Relaxed structures: amorphous Hf69Al17Y14 oxynitride with 50% N

A learned potential made each cell by melting and quenching, and DFT then relaxed it at 0 K.

A cell of the glass, with its volume free (Al7Hf29N31O31Y6), relaxed in r2SCAN+rVV10:
104
Lattice="11.1608 0 0 0 11.1608 0 0 0 11.1608" pbc="T T T"
N 0.503 1.527 0.093
N 2.26 7.619 0.185
N 7.242 9.681 0.215
O 5.358 0.761 0.334
N 2.471 10.42 0.342
Hf 9.144 8.646 0.513
Hf 7.278 0.419 0.725
O 9.947 5.018 0.747
N 4.985 6.472 0.795
N 10.624 10.134 0.764
O 7.023 4.066 0.911
Hf 0.549 6.604 1.041
O 1.484 4.897 1.284
Hf 6.141 8.255 1.293
Y 0.131 3.186 1.491
N 3.762 3.587 1.539
Hf 0.932 0.091 1.73
Al 8.5 4.474 1.759
Hf 3.406 5.555 1.781
Hf 3.009 8.892 1.818
O 10.476 7.419 2.404
N 8.001 8.466 2.425
O 9.277 3.144 2.574
N 7.774 0.542 2.715
O 2.074 7.12 2.704
N 4.879 9.053 2.7
N 0.302 1.535 3.031
O 8.067 5.609 3.032
O 4.292 0.997 3.241
N 1.9 9.925 3.182
Al 8.921 7.115 3.271
Hf 3.887 2.957 3.392
Al 8.154 10.026 3.363
O 4.193 5.327 3.622
Hf 9.485 1.507 3.682
O 5.821 3.135 3.931
O 9.757 10.403 4.082
Hf 6.321 1.217 4.229
Y 0.616 8.178 4.201
Al 5.461 8.849 4.431
Hf 3.373 10.85 4.518
Y 6.374 5.234 4.554
N 2.393 3.489 4.7
O 6.966 9.979 4.743
N 9.504 7.269 5.005
N 6.355 7.427 5.136
N 7.99 1.747 5.241
Hf 2.975 5.356 5.307
N 3.943 9.105 5.632
O 1.591 6.855 5.713
Al 10.385 10.711 5.695
N 5.125 0.684 5.84
O 10.51 1.3 5.797
N 2.283 0.528 5.942
Hf 1.144 2.374 5.923
O 10.52 3.94 5.939
Hf 7.9 8.376 6.044
O 0.43 9.516 6.139
N 4.792 5.515 6.317
Hf 9.561 5.745 6.383
N 7.732 4.629 6.523
Hf 8.928 2.817 6.681
O 9.062 10.12 6.746
Hf 5.036 7.564 6.952
O 2.258 4.765 7.11
Hf 2.362 9.478 7.125
Y 6.897 0.068 7.155
Hf 3.897 1.179 7.394
N 6.508 8.987 7.524
O 8.813 7.388 7.642
O 4.485 3.128 7.738
Hf 5.956 4.641 7.777
Hf 1.513 6.512 7.825
N 1.615 2.324 7.927
O 10.797 5.953 7.941
O 8.023 1.677 8.054
N 3.284 7.731 8.087
Hf 10.132 9.157 8.218
O 0.894 8.456 8.408
N 2.847 10.733 8.632
O 5.339 0.442 8.69
Hf 2.838 3.819 8.807
O 9.403 3.754 8.838
N 5.912 6.519 8.801
N 11.061 10.744 9.237
Hf 1.489 1.019 9.49
Al 8.243 2.625 9.526
O 6.756 3.688 9.549
O 2.031 5.59 9.537
Hf 6.869 8.396 9.463
O 8.771 9.236 9.597
Y 9.561 5.771 9.778
O 4.391 4.768 9.922
O 3.242 2.084 9.985
Hf 3.804 6.955 9.999
Hf 4.263 10.67 10.241
Hf 1.021 9.146 10.436
N 4.956 8.763 10.496
N 10.721 7.587 10.633
Al 10.202 0.44 10.713
N 8.646 1.399 10.801
Hf 6.385 5.502 10.788
N 7.776 6.95 10.931
Y 4.971 2.839 11.079

A cell of the glass, with its volume free (Al7Hf29N31O31Y6), relaxed in r2SCAN+rVV10:
104
Lattice="11.0783 0 0 0 11.0783 0 0 0 11.0783" pbc="T T T"
Hf 8.677 0.816 0.019
N 10.464 1.962 0.333
O 6.509 8.494 0.442
N 6.706 0.3 0.628
O 0.481 6.125 0.836
O 3.031 8.173 0.921
Hf 5.779 5.227 0.98
O 2.353 1.324 1.068
Hf 8.436 8.022 1.105
Hf 2.632 10.24 1.101
O 8.869 9.981 1.16
Hf 2.545 6.017 1.407
O 2.155 4.069 1.541
Y 5.184 1.746 1.587
N 9.339 4.235 1.938
Al 10.098 2.527 2.007
O 8.408 1.822 2.112
O 6.934 6.689 2.069
Y 5.037 8.248 2.122
O 4.347 10.419 2.053
N 6.108 3.811 2.437
N 4.369 6.121 2.374
Hf 7.57 10.893 2.571
Hf 2.123 2.589 2.747
Hf 10.595 5.82 2.694
N 1.416 10.128 2.694
Al 7.869 3.508 2.904
N 9.42 7.404 2.939
O 3.83 1.752 3.261
N 1.486 6.503 3.254
O 6.806 9.132 3.294
N 0.132 2.299 3.399
O 6.234 0.923 3.588
O 9.254 10.961 3.7
Hf 7.539 7.357 3.913
Hf 1.465 8.45 3.909
Hf 0.307 0.2 3.972
Hf 4.85 5.075 4.088
O 2.807 3.86 4.229
Y 3.926 10.955 4.267
O 3.397 8.745 4.46
N 8.2 3.348 4.798
N 10.612 5.255 4.776
N 6.163 6.415 5.037
Hf 1.74 5.362 5.102
N 0.033 9.483 5.078
N 1.977 0.857 5.193
Hf 10.421 3.237 5.179
Hf 6.515 2.076 5.259
N 5.102 3.538 5.532
Hf 9.071 10.272 5.58
N 3.622 5.909 5.705
O 8.251 8.355 5.66
O 10.363 1.095 5.819
O 1.446 7.313 5.894
Y 10.333 7.308 5.903
O 4.789 0.952 6.027
N 7.505 0.327 6.221
Hf 3.227 2.555 6.174
Hf 3.41 7.921 6.377
N 1.281 3.687 6.459
O 5.222 9.351 6.498
Al 8.006 4.149 6.581
Hf 0.939 0.248 6.946
Al 5.913 10.94 6.925
Hf 5.101 5.102 7.042
Hf 6.54 7.725 6.993
O 9.615 3.543 7.128
O 7.063 2.779 7.306
N 7.285 5.647 7.385
O 10.022 10.279 7.402
O 2.647 1.239 7.737
N 2.259 9.467 7.681
N 4.702 7.058 7.797
Y 8.929 1.367 7.869
O 9.87 7.36 7.934
N 4.353 3.606 8.231
Hf 0.346 3.616 8.289
N 0.083 1.613 8.509
N 5.613 0.44 8.671
Hf 3.563 10.773 8.677
N 7.354 8.361 8.751
Hf 9.389 9.078 8.967
Hf 6.02 2.419 9.103
Hf 8.304 6.296 9.133
Al 1.284 9.271 9.33
N 10.185 5.007 9.53
O 8.307 10.788 9.451
Y 3.654 7.39 9.75
O 1.354 7.505 9.654
O 1.873 3.313 9.769
N 8.014 2.39 9.894
Al 3.594 3.9 9.921
O 4.524 9.38 9.883
O 10.887 9.952 9.932
Hf 6.426 9.948 10.097
N 2.207 10.73 10.175
Al 11.011 6.567 10.317
Hf 1.096 1.488 10.39
N 9.453 7.572 10.535
N 7.409 5.234 10.653
O 4.868 2.886 10.774
N 3.921 5.493 10.82
Hf 8.996 3.955 10.871

A cell of the glass, with its volume free (Al7Hf29N31O31Y6), relaxed in r2SCAN+rVV10:
104
Lattice="10.979 0 0 0 10.979 0 0 0 10.979" pbc="T T T"
Hf 2.841 10.825 0.012
Hf 5.048 1.843 0.342
N 0.953 3.829 0.286
O 6.675 2.976 0.532
Hf 5.454 9.321 0.475
N 2.944 1.98 0.613
Hf 9.971 4.534 0.788
Hf 0.73 7.868 0.781
N 6.589 0.174 1.013
Hf 8.483 10.183 1.01
O 7.236 8.444 1.101
O 8.183 5.816 1.224
Y 3.652 6.282 1.19
N 9.88 8.472 1.64
N 9.233 2.855 1.683
N 5.621 5.249 1.72
N 4.016 10.572 1.668
Al 2.082 3.201 1.798
Y 10.708 1.232 1.955
O 4.828 7.991 1.984
O 5.049 2.112 2.432
N 1.829 7.528 2.449
Al 5.469 0.385 2.539
O 10.607 5.338 2.546
N 2.967 4.529 2.718
Y 6.745 6.871 2.822
N 8.997 10.878 2.896
O 0.852 10.394 3.058
Hf 4.906 3.992 3.151
N 1.332 2.326 3.261
Y 3.218 9.147 3.382
Hf 10.164 9.252 3.5
Y 9.298 3.881 3.801
Hf 0.815 6.32 3.828
N 6.029 0.117 4.218
O 7.906 8.261 4.284
Hf 8.019 0.969 4.391
O 7.155 2.997 4.364
O 7.968 5.564 4.357
Hf 1.313 0.75 4.639
O 5.35 5.617 4.612
Hf 2.206 3.709 4.716
N 10.574 7.627 4.82
O 4.821 8.278 4.863
N 3.165 10.961 4.935
N 4.2 3.268 5.041
N 9.805 1.75 5.123
N 10.911 4.542 5.252
Hf 4.7 1.356 5.446
N 2.186 5.727 5.398
Hf 6.501 9.432 5.413
Hf 8.669 6.893 5.644
O 0.151 10.255 5.565
O 2.381 8.401 5.671
Hf 3.937 6.682 5.848
Hf 6.381 4.211 5.861
N 8.167 10.596 5.957
N 1.517 2.273 6.202
Al 9.823 0.13 6.456
Hf 10.637 2.907 6.63
Al 0.606 5.584 6.691
Hf 0.529 8.499 6.711
O 6.136 2.368 6.761
Hf 3.499 9.944 6.784
O 7.949 5.005 6.926
O 7.203 7.803 6.893
N 5.607 10.307 7.07
O 10.123 6.82 7.175
O 4.991 5.252 7.267
N 3.726 1.01 7.367
O 4.173 7.841 7.612
O 10.025 9.64 7.735
Al 2.381 2.082 7.815
O 10.266 1.167 7.866
O 1.565 6.669 7.864
N 10.933 4.423 8.055
N 1.784 9.535 8.142
Hf 5.593 1.124 8.297
Y 7.756 9.736 8.271
Hf 9.124 5.316 8.622
Hf 5.954 6.994 8.593
N 2.629 3.682 8.845
Al 4.355 4.37 8.828
Hf 2.717 7.957 9.053
O 7.406 0.803 9.227
Hf 10.862 10.712 9.338
O 1.553 1.165 9.353
O 5.224 2.914 9.43
Hf 1.162 5.234 9.589
N 7.621 6.41 9.564
O 6.148 8.745 9.552
N 4.925 5.761 9.944
O 4.609 0.332 10.017
N 8.725 3.885 10.027
O 9.062 9.245 10.073
Al 1.954 2.666 10.253
N 10.389 6.276 10.395
O 3.666 8.974 10.5
N 2.073 6.764 10.589
Hf 8.322 2.069 10.756
O 1.076 9.724 10.916
N 9.826 0.583 10.962
Hf 6.684 4.927 10.972
Hf 8.746 7.406 10.974

A cell of the glass, with its volume free (Al7Hf29N31O31Y6), relaxed in r2SCAN+rVV10:
104
Lattice="11.0315 0 0 0 11.0315 0 0 0 11.0315" pbc="T T T"
O 7.801 6.218 0.068
Hf 0.093 6.593 0.235
N 3.339 2.516 0.254
Hf 1.403 3.634 0.481
O 7.388 9.351 0.469
N 10.057 8.313 0.641
Hf 1.079 9.428 0.6
Hf 3.153 6.996 0.78
N 5.484 5.167 0.867
Hf 3.651 0.406 1.065
Al 9.983 1.097 1.121
N 2.648 5.05 1.351
N 3.082 9.474 1.523
N 8.195 4.083 1.69
N 11 5.097 1.67
N 5.511 0.125 1.762
N 0.162 2.369 1.791
Al 7.19 2.457 1.753
Y 5.558 8.929 1.759
N 11 10.706 1.822
N 1.448 7.508 2.019
N 8.394 1.061 2.145
Hf 7.069 5.821 2.105
Y 8.97 9.504 2.14
Hf 4.364 4.192 2.365
O 4.21 7.213 2.576
O 5.648 2.609 2.715
Hf 9.98 3.731 2.734
N 7.299 7.794 2.789
O 2.92 1.212 2.873
Hf 1.438 5.711 3.044
Hf 0.928 0.728 3.27
Hf 2.813 8.618 3.425
Hf 5.164 0.836 3.713
N 6.007 5.003 3.713
N 3.165 4.708 3.944
Al 8.405 1.211 3.989
O 9.541 8.756 4.143
N 4.368 10.018 4.17
O 8.555 2.963 4.265
O 0.315 4.295 4.307
N 1.502 10.022 4.32
Al 8.208 7.59 4.355
O 10.091 0.865 4.476
O 6.913 0.526 4.712
N 8.833 5.903 4.841
N 1.16 7.021 4.922
Hf 4.556 5.818 5.001
Hf 7.419 4.395 5.098
N 3.973 7.732 5.367
Hf 0.041 8.951 5.37
O 1.328 1.381 5.562
O 4.138 1.5 5.56
Y 2.35 3.404 5.553
Hf 5.499 9.074 5.594
Hf 10.75 5.593 5.803
O 7.345 8.197 5.791
Hf 2.853 10.838 5.893
Al 10.7 1.041 6.127
Al 2.414 7.537 6.249
O 6.293 5.687 6.376
N 6.636 2.994 6.599
N 3.654 4.886 6.62
O 10.392 10.445 6.742
O 10.382 7.472 6.836
O 1.675 9.151 6.755
N 0.961 4.449 7.073
N 4.794 10.192 7.085
Hf 5.573 1.216 7.219
O 9.204 4.569 7.209
Y 8.162 6.749 7.323
O 9.978 1.885 7.562
Hf 5.325 4.333 7.637
O 2.534 0.295 7.831
N 2.433 7.251 8.03
Hf 8.044 3.007 8.139
O 7.32 1.073 8.384
Hf 2.487 5.342 8.387
N 4.512 2.442 8.496
Hf 0.574 8.091 8.539
Hf 10.909 3.739 8.664
Hf 9.773 11.001 8.737
O 6.957 7.482 8.918
O 8.473 9.609 8.955
Y 3.687 9.405 9.073
N 6.831 4.472 9.151
O 10.013 6.997 9.348
Hf 2.783 1.424 9.398
N 4.278 5.177 9.388
O 0.222 9.856 9.402
O 1.017 2.333 9.602
O 9.254 3.626 9.826
N 0.945 4.945 9.932
O 4.687 0.071 10.066
Hf 5.864 6.282 10.095
Hf 8.499 8.112 10.318
Hf 5.013 3.38 10.405
N 1.646 7.75 10.41
O 9.386 0.78 10.52
Y 6.916 0.325 10.604
O 2.243 10.865 10.554
O 4.721 7.924 10.695
Al 7.889 4.174 10.818
N 6.78 2.54 11.001

A cell of the glass, with its volume free (Al7Hf28N30O29Y5), relaxed in r2SCAN+rVV10:
99
Lattice="10.7409 0 0 0 10.7409 0 0 0 10.7409" pbc="T T T"
Hf 2.465 8.459 0.183
Hf 4.113 3.459 0.256
N 4.72 1.29 0.428
N 6.067 3.827 0.45
O 2.044 10.44 0.392
N 1.809 2.397 0.519
O 6.531 8.377 0.525
Hf 0.218 0.728 1.008
Hf 6.883 1.926 1.028
Y 8.719 7.603 0.981
O 7.386 5.892 1.284
O 4.281 9.342 1.317
N 8.943 1.418 1.459
N 4.782 6.609 1.631
N 1.636 7.347 1.741
O 10.151 9.707 1.743
N 0.015 4.203 1.998
N 3.702 4.125 2.147
Y 3.7 0.407 2.318
Hf 5.94 4.843 2.363
Hf 1.769 3.153 2.547
Hf 5.616 8.308 2.518
Hf 3.03 6.127 2.623
O 6.457 0.672 2.689
O 7.33 3.301 2.721
O 7.584 8.988 2.741
Hf 8.617 0.001 2.907
N 0.373 1.582 2.986
Hf 9.416 2.843 2.973
N 9.484 7.232 3.005
Hf 0.561 8.517 3.131
O 2.022 9.915 3.259
Hf 10.585 5.618 3.53
O 2.922 1.844 3.884
O 6.548 7.052 3.917
O 4.858 9.899 3.968
N 1.877 4.815 4.181
N 3.778 7.189 4.254
N 8.362 1.492 4.432
N 5.606 4.517 4.394
O 9.788 9.744 4.44
Al 6.224 0.395 4.534
N 9.232 4.412 4.491
Hf 8.272 8.012 4.472
N 0.653 7.279 4.74
Y 1.401 0.534 4.819
Hf 7.337 3.39 5.104
Al 3.866 8.87 5.051
Y 3.819 3.348 5.22
N 7.205 9.791 5.467
Hf 5.446 6.245 5.568
Hf 2.187 6.348 5.558
N 5.676 1.818 5.693
O 2.57 9.648 5.942
Hf 8.949 0.224 6.059
O 10.662 1.38 6.279
O 7.382 7.304 6.391
Y 10.459 4.29 6.492
N 4.717 8.249 6.589
O 1.94 3.13 6.68
O 6.748 4.902 6.675
O 8.573 3.199 6.824
N 4.037 5.159 6.813
Al 6.433 8.786 6.851
N 1.259 5.917 7.309
O 9.852 9.696 7.517
Al 1.01 1.906 7.578
Al 7.762 6.057 7.622
Hf 5.855 1.285 7.668
O 9.454 5.913 7.656
N 7.863 0.695 7.772
Hf 3.27 9.222 7.904
N 1.801 0.393 8.205
Hf 5.419 4.418 8.293
Hf 2.436 4.592 8.295
Hf 8.77 2.393 8.603
O 6.654 2.838 8.584
O 6.741 8.99 8.583
N 4.507 10.733 8.61
N 0.059 3.08 8.653
Al 0.453 9.983 8.682
N 3.87 2.865 8.791
Hf 0.14 6.729 8.952
N 1.461 8.481 9.075
Hf 8.442 9.899 9.136
N 6.823 5.809 9.179
Hf 2.998 1.199 9.67
O 4.121 5.253 9.717
N 4.154 8.246 9.679
O 9.483 8.278 9.746
O 10.141 0.321 9.795
N 1.39 5.403 9.942
Hf 5.422 9.975 10.341
O 7.223 0.252 10.447
O 8.564 3.309 10.408
O 9.491 5.696 10.432
Hf 5.399 6.81 10.391
Hf 0.079 4.064 10.595
Al 7.749 4.895 10.581

A cell of the glass, with its volume free (Al7Hf27N29O30Y6), relaxed in r2SCAN+rVV10:
99
Lattice="10.8611 0 0 0 10.8611 0 0 0 10.8611" pbc="T T T"
Al 7.725 3.393 0.024
Y 2.921 0.025 0.129
N 4.906 4.421 0.203
N 7.142 10.113 0.184
N 4.61 1.621 0.396
N 9.475 2.612 0.394
Hf 5.496 8.804 0.621
Hf 10.764 0.822 0.763
O 9.534 8.1 0.772
Hf 1.025 3.611 1.049
O 1.925 7.083 1.133
O 1.075 9.978 1.147
Hf 3.515 5.82 1.169
Hf 8.788 6.212 1.261
N 6.944 7.36 1.306
O 7.054 2.886 1.581
O 3.858 9.503 1.622
O 10.319 4.871 1.71
Hf 8.244 9.333 1.779
Hf 4.932 2.881 2.001
N 2.908 3.74 2.094
O 9.425 0.088 2.247
Hf 9.037 3.257 2.393
N 0.205 2.356 2.643
Y 1.787 8.51 2.766
O 6.199 9.774 2.822
N 4.551 6.3 2.914
N 8.069 5.143 3.107
Al 4.475 10.268 3.115
N 4.198 1.225 3.227
Hf 6.628 6.781 3.376
N 8.246 8.299 3.633
O 0.223 7.286 3.809
O 0.445 9.918 3.927
Hf 10.285 0.917 3.979
Hf 1.928 2.97 3.969
O 5.52 3.501 3.978
O 1.99 4.983 4.243
N 8.587 2.269 4.296
N 3.38 9.269 4.288
Al 7.017 9.549 4.478
Hf 3.999 5.135 4.584
O 1.344 1.177 4.69
Hf 9.975 8.607 4.785
Hf 7.492 4.022 4.899
Hf 4.977 1.716 4.999
Y 10.726 5.424 4.998
O 6.028 8.105 5.006
O 8.801 10.403 5.034
O 6.279 5.631 5.198
O 0.364 3.291 5.373
Al 4.242 8.166 5.434
N 6.205 0.046 5.473
Hf 2.17 10.458 5.45
O 3.438 3.12 5.572
N 3.954 6.453 6.046
Hf 7.984 1.046 6.158
O 8.791 4.714 6.186
N 3.715 0.647 6.333
O 9.708 7.261 6.274
O 6.627 2.685 6.397
N 0.831 9.371 6.517
O 0.965 5.744 6.808
Al 0.123 2.564 6.945
Hf 5.837 6.638 6.919
N 9.739 1.211 7.197
N 4.651 8.639 7.225
Al 3.161 2.203 7.263
Hf 5.192 10.581 7.396
O 1.495 1.466 7.45
Hf 0.466 7.612 7.467
O 7.17 0.037 8.031
Al 6.081 3.164 8.092
O 2.72 3.658 8.249
N 6.026 5.008 8.187
Y 8.796 5.444 8.275
Hf 0.498 10.632 8.255
N 10.514 3.651 8.427
N 4.682 1.976 8.511
O 7.225 7.366 8.492
Hf 1.245 4.984 8.651
O 10.228 8.835 8.651
O 2.023 7.049 8.802
Hf 3.591 8.376 8.973
Hf 9.366 2.052 9.175
O 10.525 6.365 9.211
Y 8.196 9.291 9.168
N 7.332 2.509 9.334
N 1.987 9.687 9.317
N 4.807 10.004 9.67
N 10.028 0.205 9.856
Hf 6.03 0.832 10.081
Hf 3.533 3.069 10.114
Hf 6.066 5.849 10.121
N 4.51 7.227 10.503
Y 0.637 8.155 10.525
O 2.109 4.742 10.561
N 8.015 5.176 10.579
N 1.638 1.932 10.857
